Relaxed structures: P63/mmc NiSb(10-10) on P21/c HfO2(10-1)

5 cells of NiSb(10-10) on 3 of HfO2(10-1), with [0001] along [010]; the film is strained by +2.7% and +1.4% in the plane and −1.6% along its normal. The learned potential PET-MAD placed the film on the substrate, for up to three pairs of terminations. DFT then relaxed up to 6 Å on each side of the interface, with the rest of the substrate held and the rest of the film rigid, and the same atoms of each slab alone.

The interface (60 Hf, 40 Ni, 120 O and 40 Sb atoms), relaxed in r2SCAN+rVV10:
260
Lattice="5.1704 0 0 0 20.1034 0 0 0 46.08" pbc="T T F"
O 4.761 5.865 6.594
O 4.761 12.566 6.594
O 4.761 19.267 6.594
Hf 4.998 0.942 7.53
O 3.947 2.889 7.501
Hf 4.998 7.643 7.53
O 3.947 9.59 7.501
Hf 4.998 14.344 7.53
O 3.947 16.291 7.501
O 1.231 2.549 7.714
O 1.231 9.25 7.714
O 1.231 15.951 7.714
Hf 0.091 4.399 7.909
Hf 0.091 11.1 7.909
Hf 0.091 17.801 7.909
O 0.968 6.368 8.552
O 0.968 13.069 8.552
O 0.968 19.77 8.552
O 3.497 0.722 8.76
O 3.497 7.423 8.76
O 3.497 14.124 8.76
Hf 2.743 2.687 9.2
Hf 2.743 9.388 9.2
Hf 2.743 16.089 9.2
O 3.851 4.677 9.404
O 3.851 11.378 9.404
O 3.851 18.079 9.404
O 1.332 4.205 9.741
O 1.332 10.906 9.741
O 1.332 17.608 9.741
Hf 2.378 6.146 9.954
Hf 2.378 12.847 9.954
Hf 2.378 19.548 9.954
O 1.713 1.393 10.481
O 1.713 8.094 10.481
O 1.713 14.795 10.481
O 4.292 2.514 10.674
O 4.292 9.215 10.674
O 4.292 15.916 10.674
Hf 4.954 4.398 11.318
Hf 4.954 11.099 11.318
Hf 4.954 17.8 11.318
O 3.93 6.389 11.47
O 3.93 13.091 11.47
O 3.93 19.792 11.47
O 1.254 5.922 11.739
O 1.254 12.623 11.739
O 1.254 19.324 11.739
Hf 0.209 1.22 11.846
Hf 0.209 7.921 11.846
Hf 0.209 14.622 11.846
O 0.848 3.136 12.51
O 0.848 9.838 12.51
O 0.848 16.539 12.51
O 3.433 4.235 12.673
O 3.433 10.936 12.673
O 3.433 17.637 12.673
Hf 2.799 6.173 13.307
Hf 2.799 12.874 13.307
Hf 2.799 19.575 13.307
O 3.837 1.446 13.447
O 3.837 8.147 13.447
O 3.837 14.848 13.447
O 1.334 0.967 13.71
O 1.334 7.668 13.71
O 1.334 14.369 13.71
Hf 2.371 2.941 13.85
Hf 2.371 9.642 13.85
Hf 2.371 16.343 13.85
O 1.737 4.879 14.485
O 1.737 11.58 14.485
O 1.737 18.281 14.485
O 4.323 5.977 14.647
O 4.323 12.678 14.647
O 4.323 19.38 14.647
Hf 4.956 1.214 15.282
Hf 4.956 7.915 15.282
Hf 4.956 14.616 15.282
O 3.919 3.188 15.422
O 3.919 9.889 15.422
O 3.919 16.59 15.422
O 1.252 2.709 15.684
O 1.252 9.41 15.684
O 1.252 16.111 15.684
Hf 0.214 4.683 15.825
Hf 0.214 11.384 15.825
Hf 0.214 18.086 15.825
O 0.848 6.621 16.459
O 0.848 13.322 16.459
O 0.848 20.023 16.459
O 3.433 1.018 16.622
O 3.433 7.72 16.622
O 3.433 14.421 16.622
Hf 2.799 2.956 17.256
Hf 2.799 9.657 17.256
Hf 2.799 16.358 17.256
O 3.837 4.93 17.396
O 3.837 11.631 17.396
O 3.837 18.332 17.396
O 1.334 4.452 17.659
O 1.334 11.153 17.659
O 1.334 17.854 17.659
Hf 2.371 6.426 17.799
Hf 2.371 13.127 17.799
Hf 2.371 19.828 17.799
O 1.737 1.662 18.433
O 1.737 8.363 18.433
O 1.737 15.064 18.433
O 4.323 2.761 18.596
O 4.323 9.462 18.596
O 4.323 16.163 18.596
Hf 4.956 4.698 19.231
Hf 4.956 11.399 19.231
Hf 4.956 18.101 19.231
O 3.919 6.673 19.371
O 3.919 13.374 19.371
O 3.919 20.075 19.371
O 1.252 6.194 19.633
O 1.252 12.895 19.633
O 1.252 19.596 19.633
Hf 0.214 1.467 19.773
Hf 0.214 8.168 19.773
Hf 0.214 14.869 19.773
O 0.848 3.404 20.408
O 0.848 10.105 20.408
O 0.848 16.807 20.408
O 3.433 4.503 20.571
O 3.433 11.204 20.571
O 3.433 17.905 20.571
Hf 2.787 6.432 21.218
Hf 2.796 13.137 21.222
Hf 2.796 19.83 21.226
O 3.835 1.713 21.34
O 3.837 15.126 21.345
O 3.833 8.402 21.351
O 1.338 1.25 21.618
O 1.327 7.931 21.616
O 1.339 14.649 21.611
Hf 2.374 3.219 21.74
Hf 2.37 9.922 21.735
Hf 2.369 16.631 21.753
O 1.715 5.131 22.392
O 1.732 11.832 22.38
O 1.72 18.541 22.387
O 4.298 6.256 22.589
O 4.319 12.968 22.564
O 4.322 19.668 22.578
Hf 4.952 1.467 23.175
Hf 4.96 8.172 23.186
Hf 4.962 14.896 23.166
O 3.942 3.423 23.301
O 3.946 10.102 23.313
O 3.95 16.829 23.334
O 1.272 2.977 23.649
O 1.29 9.655 23.603
O 1.295 16.363 23.643
Hf 0.173 4.962 23.789
Hf 0.191 11.658 23.789
Hf 0.201 18.364 23.826
O 0.943 0.236 24.347
O 0.932 13.623 24.31
O 0.905 6.886 24.361
O 3.512 1.314 24.613
O 3.532 14.694 24.604
O 3.541 7.98 24.661
Hf 2.705 3.247 25.112
Hf 2.742 10.001 25.101
O 3.745 5.123 25.233
O 3.789 11.857 25.193
Hf 2.761 16.673 25.16
O 3.771 18.604 25.188
O 1.364 11.432 25.484
O 1.372 18.134 25.533
O 1.288 4.724 25.603
Hf 2.37 13.384 25.631
Hf 2.376 6.683 25.704
Hf 2.388 20.049 25.695
O 1.766 8.645 26.296
O 2.082 1.998 26.543
O 2.013 15.261 26.495
Sb 5.161 8.811 27.496
Sb 5.015 0.55 27.596
Sb 5.164 4.703 27.594
Sb 4.893 16.805 27.587
Sb 5.092 12.767 27.664
Ni 1.353 2.587 28.377
Ni 1.291 14.883 28.387
Ni 1.299 6.663 28.547
Ni 3.905 6.739 28.47
Ni 3.951 2.693 28.637
Ni 1.208 18.767 28.6
Ni 1.248 10.746 28.727
Ni 3.89 10.763 28.677
Ni 3.769 18.793 28.735
Ni 3.886 14.72 28.762
Sb 2.592 4.683 29.54
Sb 2.543 0.697 29.634
Sb 2.565 8.705 29.552
Sb 2.52 12.766 29.591
Sb 2.534 16.767 29.598
Sb 0.091 2.694 30.756
Sb 5.16 6.716 30.782
Sb 0.094 14.756 30.797
Sb 0.008 18.784 30.848
Sb 5.138 10.718 30.885
Ni 1.33 4.712 31.844
Ni 1.306 0.686 31.906
Ni 3.897 0.694 31.882
Ni 3.902 4.686 31.87
Ni 1.305 8.716 31.855
Ni 3.869 8.706 31.898
Ni 1.307 12.74 31.901
Ni 3.888 12.766 31.873
Ni 1.306 16.764 31.897
Ni 3.888 16.759 31.871
Sb 2.602 2.692 32.963
Sb 2.602 6.713 32.963
Sb 2.602 10.733 32.963
Sb 2.602 14.754 32.963
Sb 2.602 18.775 32.963
Sb 0.016 0.681 34.124
Sb 0.016 4.702 34.124
Sb 0.016 8.723 34.124
Sb 0.016 12.743 34.124
Sb 0.016 16.764 34.124
Ni 1.298 2.69 35.203
Ni 3.904 2.692 35.204
Ni 1.298 6.711 35.203
Ni 3.904 6.713 35.204
Ni 1.298 10.731 35.203
Ni 3.904 10.734 35.204
Ni 1.298 14.752 35.203
Ni 3.904 14.754 35.204
Ni 1.298 18.773 35.203
Ni 3.904 18.775 35.204
Sb 2.602 0.681 36.222
Sb 2.602 4.702 36.222
Sb 2.602 8.722 36.222
Sb 2.602 12.743 36.222
Sb 2.602 16.764 36.222
Sb 0.018 2.69 37.556
Sb 0.018 6.711 37.556
Sb 0.018 10.731 37.556
Sb 0.018 14.752 37.556
Sb 0.018 18.773 37.556
Ni 1.343 0.678 38.413
Ni 3.859 0.681 38.41
Ni 1.343 4.699 38.413
Ni 3.859 4.702 38.41
Ni 1.343 8.72 38.413
Ni 3.859 8.722 38.41
Ni 1.343 12.74 38.413
Ni 3.859 12.743 38.41
Ni 1.343 16.761 38.413
Ni 3.859 16.764 38.41
Sb 2.603 2.691 39.515
Sb 2.603 6.711 39.515
Sb 2.603 10.732 39.515
Sb 2.603 14.753 39.515
Sb 2.603 18.773 39.515

The strained slab of P63/mmc NiSb(10-10) alone (40 Ni and 40 Sb atoms), relaxed in r2SCAN+rVV10:
80
Lattice="5.1704 0 0 0 20.1034 0 0 0 25.6" pbc="T T F"
Sb 0.003 0.669 6.829
Sb 0.003 4.69 6.829
Sb 0.003 8.71 6.829
Sb 0.003 12.731 6.829
Sb 0.003 16.752 6.829
Ni 1.26 2.68 7.933
Ni 3.913 2.678 7.93
Ni 1.26 6.7 7.933
Ni 3.913 6.699 7.93
Ni 1.26 10.721 7.933
Ni 3.913 10.719 7.93
Ni 1.26 14.742 7.933
Ni 3.913 14.74 7.93
Ni 1.26 18.762 7.933
Ni 3.913 18.761 7.93
Sb 2.588 0.669 8.79
Sb 2.588 4.689 8.79
Sb 2.588 8.71 8.79
Sb 2.588 12.731 8.79
Sb 2.588 16.751 8.79
Sb 0.001 2.681 10.121
Sb 0.001 6.701 10.121
Sb 0.001 10.722 10.121
Sb 0.001 14.743 10.121
Sb 0.001 18.763 10.121
Ni 1.303 0.67 11.142
Ni 3.868 0.67 11.142
Ni 1.303 4.691 11.142
Ni 3.868 4.691 11.142
Ni 1.303 8.711 11.142
Ni 3.868 8.712 11.142
Ni 1.303 12.732 11.142
Ni 3.868 12.733 11.142
Ni 1.303 16.753 11.142
Ni 3.868 16.753 11.142
Sb 2.586 2.681 12.219
Sb 2.586 6.702 12.219
Sb 2.586 10.723 12.219
Sb 2.586 14.743 12.219
Sb 2.586 18.764 12.219
Sb 0.001 0.67 13.38
Sb 0.001 4.691 13.38
Sb 0.001 8.712 13.38
Sb 0.001 12.732 13.38
Sb 0.001 16.753 13.38
Ni 1.283 2.679 14.459
Ni 3.889 2.681 14.459
Ni 1.283 6.7 14.459
Ni 3.889 6.702 14.459
Ni 1.283 10.72 14.459
Ni 3.889 10.723 14.459
Ni 1.283 14.741 14.459
Ni 3.889 14.743 14.459
Ni 1.283 18.762 14.459
Ni 3.889 18.764 14.459
Sb 2.586 0.67 15.477
Sb 2.586 4.691 15.477
Sb 2.586 8.711 15.477
Sb 2.586 12.732 15.477
Sb 2.586 16.753 15.477
Sb 0.002 2.679 16.811
Sb 0.002 6.7 16.811
Sb 0.002 10.72 16.811
Sb 0.002 14.741 16.811
Sb 0.002 18.762 16.811
Ni 1.328 0.667 17.669
Ni 3.844 0.67 17.666
Ni 1.328 4.688 17.669
Ni 3.844 4.691 17.666
Ni 1.328 8.709 17.669
Ni 3.844 8.711 17.666
Ni 1.328 12.729 17.669
Ni 3.844 12.732 17.666
Ni 1.328 16.75 17.669
Ni 3.844 16.753 17.666
Sb 2.588 2.68 18.771
Sb 2.588 6.7 18.771
Sb 2.588 10.721 18.771
Sb 2.588 14.742 18.771
Sb 2.588 18.762 18.771
